Relaxed structures: P-6m2 InSe(0001) on Fm-3m ThO2(111)

1 cell of InSe(0001) on 1 of ThO2(111), with [11-20] along [10-1]; the film is strained by −1.8% and −1.8% in the plane and +1.4% along its normal. The learned potential PET-MAD placed the film on the substrate, for up to three pairs of terminations. DFT then relaxed up to 6 Å on each side of the interface, with the rest of the substrate held and the rest of the film rigid, and the same atoms of each slab alone.

The interface (8 In, 12 O, 8 Se and 6 Th atoms), relaxed in r2SCAN+rVV10:
34
Lattice="3.9524 0 0 -1.9762 3.4229 0 0 0 64.8" pbc="T T F"
O 3.948 0.001 6.768
Th 1.973 1.14 7.503
O -0.001 2.284 8.344
O 1.976 1.141 9.854
Th -0.002 2.282 10.672
O 0 0 11.489
O 0 2.282 13.102
Th 0 0 13.909
O 1.976 1.141 14.716
O 0 0 16.33
Th 1.976 1.141 17.136
O 0 2.282 17.943
O 1.976 1.141 19.56
Th 0 2.282 20.366
O 0 0 21.189
O 0 2.282 22.743
Th 0 0 23.563
O 1.977 1.141 24.326
Se -1.972 3.421 26.985
In 0.005 2.28 28.27
In 0.004 2.28 31.051
Se -1.972 3.421 32.357
Se 0.006 2.275 35.517
In 1.982 1.134 36.825
In 1.981 1.133 39.611
Se 0.005 2.274 40.919
Se -1.972 3.422 44.085
In 0.004 2.28 45.394
In 0.004 2.28 48.18
Se -1.972 3.421 49.489
Se 0.006 2.275 52.649
In 1.982 1.134 53.957
In 1.988 1.14 56.746
Se 0.012 2.279 58.054

The strained slab of P-6m2 InSe(0001) alone (8 In and 8 Se atoms), relaxed in r2SCAN+rVV10:
16
Lattice="3.9524 0 0 -1.9762 3.4229 0 0 0 44.8" pbc="T T F"
Se 0.007 0.002 6.849
In 0.006 2.284 8.159
In 0.004 2.28 10.948
Se -1.973 3.421 12.254
Se 0.005 2.275 15.414
In 1.981 1.135 16.722
In 1.98 1.134 19.508
Se 0.004 2.275 20.816
Se -1.973 3.422 23.982
In 0.003 2.281 25.291
In 0.003 2.28 28.077
Se -1.973 3.421 29.387
Se 0.005 2.275 32.546
In 1.981 1.135 33.854
In 1.987 1.141 36.643
Se 0.011 2.28 37.951
